Relaxed point defects in Gd (P63/mmc)

Each is one defect in a periodic cell, named by the atoms that it adds and removes. Nearby atoms may have rearranged, and its site needn't be the most stable one. Unless it was free, the lattice is the bulk crystal's, which may come from another functional.

One Gd vacancy (Gd47, net moment 373.5 μB), relaxed in r2SCAN:
47
Lattice="0 0 11.8162 10.918 6.3035 0 -10.918 6.3035 0" pbc="T T T"
Gd -3.631 2.131 1.477
Gd 3.631 2.131 1.477
Gd -1.842 5.231 1.477
Gd 1.842 5.231 1.477
Gd -5.467 5.257 1.477
Gd 5.467 5.257 1.477
Gd -3.639 8.405 1.477
Gd 0 8.396 1.477
Gd 3.639 8.405 1.477
Gd -1.79 11.548 1.477
Gd 1.79 11.548 1.477
Gd -1.805 1.059 4.387
Gd 1.805 1.059 4.387
Gd -3.658 4.213 4.449
Gd 0 4.186 4.387
Gd 3.658 4.213 4.449
Gd -1.825 7.337 4.427
Gd 1.825 7.337 4.427
Gd -5.471 7.367 4.427
Gd 5.471 7.367 4.427
Gd -3.622 10.51 4.427
Gd 0 10.485 4.449
Gd 3.622 10.51 4.427
Gd 0 2.101 7.385
Gd -1.804 5.247 7.385
Gd 1.804 5.247 7.385
Gd -9.096 5.269 7.385
Gd -5.46 5.253 7.385
Gd 5.46 5.253 7.385
Gd 9.096 5.269 7.385
Gd -7.291 8.394 7.385
Gd -3.639 8.405 7.385
Gd 0 8.404 7.385
Gd 3.639 8.405 7.385
Gd 7.291 8.394 7.385
Gd -3.658 4.213 10.322
Gd 3.658 4.213 10.322
Gd -1.825 7.337 10.343
Gd 1.825 7.337 10.343
Gd -5.471 7.367 10.343
Gd 5.471 7.367 10.343
Gd -3.622 10.51 10.343
Gd 0 10.485 10.322
Gd 3.622 10.51 10.343
Gd -1.805 1.059 10.383
Gd 1.805 1.059 10.383
Gd 0 4.186 10.383
